Relaxed surfaces of Ti15S28 (P312)

Miller indices refer to the conventional cell with roughly a = 9.0 Å, c = 11.9 Å. A slab's termination, or an adsorbate's site, needn't be the most stable one. Unless it was free, the lattice is the bulk crystal's, which may come from another functional.

A (0001) slab (28 S and 15 Ti atoms), relaxed in r2SCAN+rVV10:
43
Lattice="9.0232 0 0 -4.5116 7.8143 0 0 0 23.4506" pbc="T T F"
S 7.089 0.365 7.349
S 1.283 1.493 7.349
S 4.512 2.605 7.333
S 5.163 5.957 7.349
S -1.283 3.69 7.373
S 1.958 4.858 7.373
S -0.674 7.081 7.373
Ti 0.721 3.397 8.744
Ti -1.93 5.491 8.744
Ti 1.209 6.741 8.744
Ti 0 0 8.762
Ti 3.206 1.175 8.751
Ti 6.402 2.189 8.751
Ti 3.927 4.45 8.751
S 0 5.21 10.148
S 5.151 0.747 10.18
S -0.667 1.845 10.233
S 2.583 2.981 10.18
S 5.801 4.087 10.18
S 3.247 6.314 10.233
S -2.58 7.47 10.233
Ti 0 0 11.725
S 0.667 1.845 13.218
S -3.247 6.314 13.218
S 2.58 7.47 13.218
S 3.873 0.747 13.271
S 6.44 2.981 13.271
S 3.222 4.087 13.271
S 0 5.21 13.302
Ti 0 0 14.689
Ti 5.817 1.175 14.7
Ti 2.621 2.189 14.7
Ti -0.721 3.397 14.707
Ti 5.097 4.45 14.7
Ti 1.93 5.491 14.707
Ti -1.209 6.741 14.707
S 1.934 0.365 16.101
S 7.74 1.493 16.101
S 4.512 2.605 16.117
S 1.283 3.69 16.077
S -1.958 4.858 16.077
S 3.86 5.957 16.101
S 0.674 7.081 16.077
